Relaxed structures: amorphous Si55Al27B11Ti7 oxide

A learned potential made each cell by melting and quenching, and DFT then relaxed it at 0 K.

A cell of the glass, with its volume free (Al10B4O65Si20Ti2), relaxed in r2SCAN+rVV10:
101
Lattice="11.0242 0 0 0 11.0242 0 0 0 11.0242" pbc="T T T"
Al 7.596 2.906 0.099
Ti 3.66 6.331 0.059
O 0.775 9.927 0.066
O 6.556 10.012 0.205
O 10.539 1.317 0.32
Si 9.751 6.3 0.314
Al 10.065 9.448 0.279
O 6.806 1.576 0.809
O 4.042 2.657 0.766
O 2.322 5.417 0.815
O 8.935 3.379 1.052
O 8.292 6.098 1.13
O 0.565 3.474 1.165
Si 6.25 0.159 1.306
O 2.156 0.875 1.307
Si 10.265 2.572 1.39
O 4.76 6.531 1.413
O 4.669 0.194 1.519
O 10.848 5.989 1.486
Si 1.034 4.938 1.653
Si 3.595 1.399 1.762
O 9.453 9.883 1.807
B 7.697 6.689 2.178
O 7.718 7.98 2.56
O 7.016 10.605 2.609
Si 8.237 9.546 2.765
O 10.156 2.1 2.946
O 6.858 5.8 3.067
Al 5.014 6.073 3.086
O 1.438 4.811 3.205
O 3.765 1.872 3.276
O 4.067 4.689 3.498
O 8.537 4.034 3.809
Si 9.616 2.909 4.241
Si 2.659 4.619 4.221
O 8.657 9.719 4.328
Si 7.469 5.023 4.458
O 4.942 7.048 4.49
Al 3.608 1.862 4.962
O 6.146 9.287 5.041
O 10.744 3.621 5.077
O 8.831 1.865 5.22
O 2.448 3.244 5.182
O 6.309 4.16 5.174
O 3.573 9.129 5.236
O 2.497 5.691 5.397
O 8.133 6.157 5.384
Si 4.943 8.292 5.458
O 2.964 0.397 5.572
Si 7.619 9.642 5.552
B 3.052 10.163 5.917
O 4.972 2.339 6.09
Al 0.939 3.378 6.215
B 5.445 3.695 6.153
O 7.404 0.04 6.345
O 1.032 7.478 6.374
Si 8.284 1.355 6.607
O 8.18 8.545 6.577
Si 1.79 6.144 6.763
Si 8.361 6.947 6.8
O 0.023 10.25 6.796
O 0.9 1.853 6.967
O 5.131 7.985 7.063
O 5.032 4.458 7.168
O 2.515 9.765 7.24
O 0.763 4.865 7.282
Al 0.86 8.846 7.342
Si 0.076 0.636 7.523
O 7.275 2.396 7.45
O 9.757 6.73 7.507
O 9.475 1.043 7.684
O 9.131 4.067 7.844
O 7.148 6.478 7.789
O 2.858 6.213 7.938
O 4.39 10.911 7.888
Ti 5.51 1.283 8
Al 10.267 5.304 8.321
Si 6.027 7.509 8.346
B 3.262 10.293 8.298
Al 4.248 5.321 8.418
Si 7.992 3.349 8.673
O 6.762 0.354 8.969
O 0.92 8.407 8.995
O 6.811 8.728 9.052
O 0.296 0.532 9.151
O 4.686 2.235 9.191
O 5.051 6.651 9.339
O 2.845 10.167 9.581
O 8.62 2.242 9.734
Al 9.684 0.899 9.757
O 6.981 3.946 9.777
Si 7.246 10.078 9.798
O 3.762 4.497 9.907
O 2.176 2.172 9.96
O 10.069 5.38 10.049
O 8.909 10.329 10.059
Si 1.8 8.997 10.182
Si 3.567 2.893 10.266
Al 1.28 0.871 10.826
O 9.802 7.83 10.911
O 2.746 7.91 10.895

A cell of the glass, with its volume free (Al10B4O67Si20Ti3), relaxed in r2SCAN+rVV10:
104
Lattice="11.3718 0 0 0 11.3718 0 0 0 11.3718" pbc="T T T"
O 10.674 2.793 0.062
O 7.401 10.553 0.23
Si 7.903 0.767 0.392
O 9.982 5.464 0.356
O 10.748 10.431 0.483
Si 0.728 2.176 0.61
Ti 3.778 6.344 0.598
O 4.688 10.159 0.983
Si 3.26 10.821 1.042
O 6.947 1.718 1.233
O 1.631 3.325 1.288
O 9.155 0.733 1.462
O 3.33 1.019 1.486
Si 7.993 7.669 1.512
O 6.564 8.313 1.607
Al 6.242 9.976 1.572
O 0.377 1.083 1.742
O 7.974 6.089 1.841
Si 10.61 11.301 1.828
Si 9.288 5.155 1.879
O 2.203 10.092 1.995
B 2.638 3.707 2.131
O 3.49 7.396 2.124
O 8.762 3.683 2.205
O 2.945 5.046 2.226
O 9.126 8.409 2.323
O 0.851 7.395 2.37
Al 2.166 8.515 2.565
B 3.702 1.546 2.691
Ti 8.09 2.056 2.758
O 3.343 2.846 2.946
O 6.714 10.953 2.888
O 10.366 5.584 3.001
O 10.594 10.485 3.178
Al 3.027 6.283 3.542
O 4.41 0.81 3.611
Si 11.364 6.751 3.558
O 9.504 1.618 3.816
Al 9.694 9.126 3.815
Si 5.951 0.478 4
O 6.784 1.886 4.048
O 2.587 8.111 4.273
O 1.185 5.838 4.413
O 4.458 6.01 4.46
O 10.667 7.822 4.498
O 6.131 8.186 4.635
O 8.416 9.568 4.902
Al 9.957 2.694 5.02
O 0.08 3.462 5.063
Si 6.909 9.442 5.347
O 6.056 10.866 5.313
Si 5.203 7.065 5.394
B 3.049 8.663 5.452
Si 0.871 4.73 5.643
O 2.595 9.822 5.981
O 8.78 3.191 6.112
O 2.339 4.284 6.084
O 4.044 7.972 6.153
O 6.122 6.243 6.452
O 4.155 1.827 6.758
O 11.316 5.409 6.813
Al 3.288 3.244 7.003
O 6.793 9.016 6.951
B 7.857 2.947 7.058
O 8.711 5.866 7.139
O 6.963 3.926 7.459
Si 7.149 5.541 7.453
O 7.797 1.712 7.664
Al 2.945 9.995 7.656
Si 10.068 5.334 7.848
O 4.72 10.402 8.036
Al 4.348 0.904 8.184
Si 6.184 9.702 8.233
O 2.64 0.278 8.489
O 9.94 3.843 8.572
O 2.296 8.734 8.589
O 3.079 3.483 8.678
O 2.298 6.03 8.77
O 4.501 7.368 8.834
O 7.212 10.798 8.847
Si 7.168 1.081 8.996
O 6.838 6.078 8.969
O 5.617 1.405 9.233
O 10.248 6.135 9.265
Si 2.909 7.444 9.261
O 6.486 8.644 9.548
O 0.49 10.661 9.516
Si 2.473 4.639 9.612
O 9.473 9.707 9.648
Si 5.809 7.063 9.709
Si 1.772 0.165 9.913
O 0.934 4.309 10.034
O 8.151 1.332 10.268
Ti 10.586 4.173 10.277
Al 7.969 9.385 10.361
Si 10.89 9.713 10.418
O 1.412 1.57 10.616
Al 10.057 7.031 10.747
O 11.321 8.189 10.708
O 3.362 4.854 10.932
O 2.877 7.473 10.898
O 2.755 10.74 10.877
O 5.465 6.63 11.203
O 8.474 7.814 11.233

A cell of the glass, with its volume free (Al10B4O65Si20Ti2), relaxed in r2SCAN+rVV10:
101
Lattice="10.962 0 0 0 10.962 0 0 0 10.962" pbc="T T T"
O 5.187 7.868 0.09
O 0.124 8.526 0.163
O 2.833 6.692 0.27
Al 8.28 2.693 0.438
Si 6.094 9.172 0.388
O 2.353 1.668 0.716
O 9.522 4.172 0.694
Si 2.28 5.407 1.101
O 0.358 0.032 1.285
Al 8.22 8.618 1.653
O 0.85 5.541 1.806
Si 1.257 1.264 1.855
O 8.06 2.06 1.982
Al 10.805 4.158 2.016
O 8.558 6.97 2.034
O 6.469 9.093 1.99
O 0.367 2.546 2.218
O 3.322 4.861 2.211
O 9.139 9.764 2.528
O 2.146 0.807 3.175
O 9.849 4.856 3.326
Si 9.32 6.526 3.359
O 4.352 10.065 3.445
Si 7.729 1.971 3.522
O 4.814 3.474 3.735
O 10.531 7.438 3.708
Al 5.828 9.157 3.673
Si 3.483 4.412 3.767
O 1.778 9.252 3.782
O 6.2 1.578 3.891
Si 2.864 10.403 3.868
Si 8.752 10.247 4.009
O 8.754 0.909 4.197
O 5.489 7.569 4.216
O 7.869 3.414 4.258
O 2.31 3.469 4.395
B 5.414 2.537 4.493
O 7.329 9.658 4.451
O 8.367 6.083 4.631
Al 0.38 8.639 4.566
Si 8.907 4.541 4.695
O 3.618 5.745 4.653
O 10.068 9.911 5.001
Ti 1.993 1.892 5.299
Si 4.856 6.591 5.288
O 2.908 0.115 5.381
O 0.236 1.449 5.434
O 5.236 2.504 5.86
O 9.737 4.117 5.972
O 5.842 5.533 5.961
O 0.824 8.014 6.124
Ti 10.304 0.307 6.48
O 4.222 7.516 6.484
O 7.449 0.85 6.647
Si 6.127 1.77 7.019
O 2.534 1.852 6.974
Al 3.31 0.228 7.165
O 5.08 0.326 7.211
O 7.245 3.219 7.189
O 0.683 10.385 7.275
Al 8.973 3.627 7.428
Al 6.453 4.833 7.355
Si 1.275 8.854 7.363
O 2.91 9.213 7.404
O 8.934 10.162 7.458
B 7.773 10.858 7.544
B 3.746 8.025 7.595
O 8.093 5.548 7.668
O 9.924 1.948 7.775
O 7.185 8.009 8.547
O 5.786 1.936 8.697
Si 8.144 6.781 8.736
O 1.098 8.013 8.734
O 7.095 10.607 8.717
O 5.519 4.596 8.794
O 3.875 7.515 8.84
O 9.845 3.994 9.044
O 9.531 7.777 8.957
O 3.493 0.073 9.075
Al 5.365 0.169 9.085
Al 8.378 9.359 9.238
Si 10.475 2.37 9.269
O 1.113 2.431 9.49
Si 5.516 3.268 9.686
Si 10.944 7.599 9.811
B 2.626 10.324 9.905
O 1.309 10.644 9.896
O 9.696 10.297 10.015
O 3.984 2.863 10.107
O 8.283 5.911 10.133
O 10.932 6.037 10.214
Si 9.641 5.082 10.319
O 9.514 1.899 10.443
Si 3.698 7.793 10.441
Si 2.41 2.772 10.496
O 3.02 9.249 10.645
O 6.75 3.176 10.718
O 5.534 10.516 10.724
O 7.694 8.908 10.928
Si 0.064 10.176 10.874
O 2.02 4.252 10.953

A cell of the glass, with its volume free (Al10B4O67Si20Ti3), relaxed in r2SCAN+rVV10:
104
Lattice="11.2997 0 0 0 11.2997 0 0 0 11.2997" pbc="T T T"
O 1.699 2.35 0.135
Si 0.353 3.297 0.325
Al 1.852 8.815 0.256
Ti 2.013 0.56 0.541
O 9.957 0.488 0.626
Al 4.527 4.475 0.619
Si 11.148 6.263 0.677
O 6.067 5.329 0.947
O 1.226 7.157 0.887
Si 5.264 1.286 0.981
O 5.48 2.95 0.999
Al 7.143 3.829 0.978
Si 4.861 8.371 1.01
O 3.692 0.901 1.095
O 1.09 10.143 1.14
O 5.483 9.822 1.225
O 3.279 8.173 1.432
O 9.725 9.129 1.424
B 6.512 6.398 1.734
O 3.47 5.171 1.827
Al 10.954 10.978 1.833
O 0.022 3.25 1.929
Al 2.502 6.666 2.005
O 5.653 7.397 2.041
O 6.112 0.705 2.239
O 1.008 0.917 2.205
O 10.655 6.071 2.207
O 7.796 6.335 2.187
O 7.817 3.757 2.551
Si 6.096 10.406 2.625
O 7.567 9.806 2.946
Si 0.888 2.368 3.001
Si 9.143 9.433 2.962
O 2.343 3.018 3.225
O 10.109 10.659 3.315
Si 7.771 5.139 3.378
Al 3.022 4.562 3.488
O 1.892 6.076 3.538
O 5.031 9.991 3.746
Ti 10.327 6.527 3.922
O 9.497 8.123 3.873
O 6.362 5.473 4.045
O 0.063 2.125 4.36
O 9.052 5.359 4.355
O 3.842 5.353 4.817
Al 2.034 5.92 5.383
Al 5.378 6.017 5.359
O 0.206 6.513 5.418
Al 4.793 9.572 5.372
O 1.012 11.233 5.529
Si 0.179 1.28 5.75
O 1.723 4.28 5.801
O 4.868 7.766 5.886
O 3.105 9.422 6.122
O 5.91 10.406 6.326
O 9.998 1.027 6.396
B 11.295 7.302 6.608
O 0.511 8.509 6.561
O 6.383 5.584 6.694
Al 1.333 10.011 6.678
O 2.57 6.79 6.784
O 0.93 2.109 6.922
Si 3.547 8.01 6.923
Si 1.266 3.654 7.202
O 8.417 10.492 7.247
B 6.016 4.703 7.626
O 10.58 6.741 7.631
Si 6.848 10.497 7.604
Si 9.661 0.101 7.675
O 11.277 4.451 7.745
O 4.662 4.516 7.809
O 10.962 10.427 7.915
B 10.403 5.429 8.049
O 6.62 0.631 8.37
O 2.322 3.652 8.429
O 6.915 3.999 8.409
O 1.902 10.265 8.383
O 3.797 8.467 8.465
O 6.612 9.181 8.545
O 9.347 5.11 8.833
O 4.356 11.015 8.877
Si 3.833 3.73 8.95
O 9.477 0.851 9.118
O 4.501 2.262 9.127
Si 3.284 9.875 9.169
Si 5.343 0.917 9.303
Si 7.9 4.798 9.422
Si 0.292 9.964 9.404
O 7.141 6.251 9.581
Ti 6.634 7.936 9.833
O 1.027 8.649 10.015
O 10.068 9.595 10.102
O 0.538 0.192 10.195
O 3.899 4.492 10.364
Si 10.363 1.02 10.469
O 10.606 2.62 10.607
O 7.974 3.974 10.807
O 5.07 7.871 10.803
O 3.031 9.991 10.783
O 5.844 0.825 10.85
O 7.845 8.504 11.029
O 10.084 7.086 11.105
Si 9.449 8.595 11.193
O 0.369 4.891 11.291

A cell of the glass, with its volume free (Al10B4O65Si20Ti2), relaxed in r2SCAN+rVV10:
101
Lattice="10.7148 0 0 0 10.7148 0 0 0 10.7148" pbc="T T T"
O 5.056 9.364 0.523
O 3.644 3.429 0.607
Si 2.179 10.156 0.628
O 0.629 10.543 0.565
O 5.337 6.181 0.662
Si 6.958 6.553 0.715
O 6.637 0.883 0.883
O 7.904 5.287 0.856
Ti 4.108 7.866 0.855
O 8.564 9.259 0.982
O 0.916 6.192 1.116
O 3.021 0.754 1.163
O 1.18 2.647 1.338
Si 2.849 2.369 1.473
O 2.487 8.905 1.651
O 8.793 2.64 1.912
Si 7.334 1.773 2.021
O 7.053 7.456 2.078
Al 8.377 4.355 2.197
O 6.265 2.963 2.296
Si 8.404 8.35 2.315
Si 0.04 6.162 2.43
O 9.646 7.316 2.489
O 10.119 4.662 2.585
Al 0.003 2.779 2.783
O 4.084 7.622 2.756
O 3.393 2.598 3.006
O 0.079 1.033 3.05
O 7.679 0.784 3.229
Al 2.377 8.269 3.378
Al 5.818 3.992 3.607
O 4.626 5.244 3.604
O 1.185 6.625 3.637
O 8.191 9.232 3.631
O 7.516 4.704 3.68
B 7.344 10.317 3.802
Si 4.712 6.78 4.039
O 1.235 9.384 4.036
O 1.115 3.36 4.061
Si 0.768 0.212 4.258
Si 2.443 2.512 4.325
O 6.228 10.23 4.574
O 2.175 0.964 4.667
O 5.991 7.14 4.873
O 3.403 7.491 4.928
B 0.728 6.351 4.964
O 10.154 6.002 5.096
O 6.1 3.365 5.25
Al 7.765 4.105 5.326
O 8.945 2.828 5.365
O 10.461 0.433 5.488
O 3.384 3.035 5.603
Si 9.309 1.393 6.074
O 1.458 6.483 6.097
O 8.024 0.449 6.172
O 7.919 5.738 6.21
Si 6.563 10.478 6.178
Si 2.979 6.92 6.43
Al 6.72 7.328 6.436
Al 5.134 2.556 6.519
Si 9.491 6.002 6.621
O 5.563 0.904 6.728
O 3.904 5.611 6.654
O 6.704 9.012 6.824
B 2.747 3.055 6.898
O 1.522 3.409 7.139
O 9.633 7.479 7.245
O 9.812 1.716 7.575
O 9.994 4.874 7.574
O 3.056 7.971 7.637
O 3.039 10.652 7.598
O 5.861 3.922 7.708
O 3.719 2.597 7.767
O 6.007 6.586 7.818
Si 4.977 5.398 7.897
O 0.815 9.252 7.859
Si 2.387 9.367 8.232
Al 0.546 4.071 8.427
Si 10.39 8.283 8.446
O 7.666 2.709 8.575
Al 3.356 1.175 8.776
B 6.586 3.463 8.896
Si 9.128 2.15 8.957
O 9.248 9.134 9.137
O 4.121 5.205 9.186
O 1.786 1.565 9.54
O 1.5 5.024 9.481
O 10.255 3.177 9.584
O 0.404 7.365 9.559
O 6.921 10.028 9.631
O 4.763 0.898 9.727
O 2.632 9.548 9.875
O 9.316 1.035 10.104
O 6.198 3.773 10.111
O 7.42 7.485 10.189
Si 8.044 9.007 10.165
Si 1.432 6.36 10.3
Si 5.781 0.005 10.541
Ti 0.37 1.517 10.607
Al 4.731 4.561 10.645
O 2.917 7.012 10.558

A cell of the glass, with its volume free (Al8B4O62Si19Ti3), relaxed in r2SCAN+rVV10:
96
Lattice="11.2133 0 0 0 11.2133 0 0 0 11.2133" pbc="T T T"
O 1.017 1.432 0.124
B 5.628 7.097 0.093
Al 8.039 9.607 0.132
O 7.672 0.15 0.39
Si 8.894 1.246 0.441
O 11.069 7.347 0.367
Ti 1.618 3.148 0.495
O 0.343 10.002 0.484
O 0.716 4.803 0.604
O 6.367 9.406 0.764
O 4.87 0.81 0.858
O 3.021 9.111 0.934
O 9.2 8.986 1.145
Si 10.761 8.718 1.151
O 3.096 2.718 1.399
O 5.433 7.123 1.427
O 9.548 1.448 1.868
Si 3.925 1.443 1.953
Si 5.931 8.523 2.138
O 2.983 0.182 2.436
Si 3.224 9.786 2.424
O 0.668 3.159 2.527
O 11.172 8.543 2.702
O 4.733 9.351 2.836
Al 10.208 2.649 2.884
O 4.779 2.066 3.157
O 7.044 8.119 3.2
O 8.986 3.774 3.306
O 2.241 9.23 3.591
B 1.122 2.968 3.817
Si 0.659 9.27 3.942
O 0.11 10.806 4.093
O 0.001 2.133 4.41
O 2.121 3.394 4.518
Si 7.981 3.858 4.534
Si 5.408 1.926 4.617
O 6.814 2.752 4.584
Al 7.529 7.174 4.55
O 7.259 5.346 4.708
O 5.702 0.311 4.824
O 9.11 7.459 5.117
Si 0.151 0.707 5.25
O 4.424 5.05 5.414
O 0.291 8.581 5.359
O 4.423 2.372 5.791
Al 3.341 3.767 5.75
O 8.931 3.546 5.857
O 6.281 7.274 5.881
Al 5.88 5.543 6.048
Si 10.241 7.922 6.137
O 1.482 0.597 6.214
Si 5.751 10.934 6.308
O 6.56 9.559 6.383
O 10.276 0.703 6.475
B 6.24 8.297 6.906
O 10.859 6.683 6.998
O 4.307 10.741 7.177
O 6.326 0.914 7.272
O 2.654 3.991 7.344
O 7.04 4.476 7.254
O 9.55 8.933 7.259
Si 8.584 3.758 7.39
Ti 0.442 0.767 7.743
O 5.003 8.24 7.776
O 7.21 7.808 7.992
O 9.581 4.726 8.166
O 5.387 5.674 8.16
O 0.815 2.399 8.327
O 8.296 2.521 8.391
B 6.267 4.689 8.417
Si 10.406 6.098 8.435
Ti 4.981 0.953 8.502
Si 8.653 8.434 8.526
Al 4.071 9.545 8.481
Si 2.316 3.063 8.577
O 3.447 1.84 8.656
Al 5.78 7.175 9.018
O 9.398 7.145 9.153
O 0.694 10.948 9.227
O 0.413 5.859 9.433
O 2.746 9.001 9.435
O 6.477 4.006 9.551
O 8.257 9.497 9.642
O 5.042 10.574 9.612
Si 7.369 2.644 9.725
O 6.256 1.471 9.862
O 2.309 3.644 10.081
O 4.603 7.649 10.446
O 6.649 6.735 10.521
O 9.922 0.583 10.601
Si 0.267 0.116 10.754
Si 3.043 8.207 10.799
O 8.277 2.632 11.049
Si 0.795 6.169 10.988
O 2.282 6.82 11.011
Al 5.929 -0.001 11.076
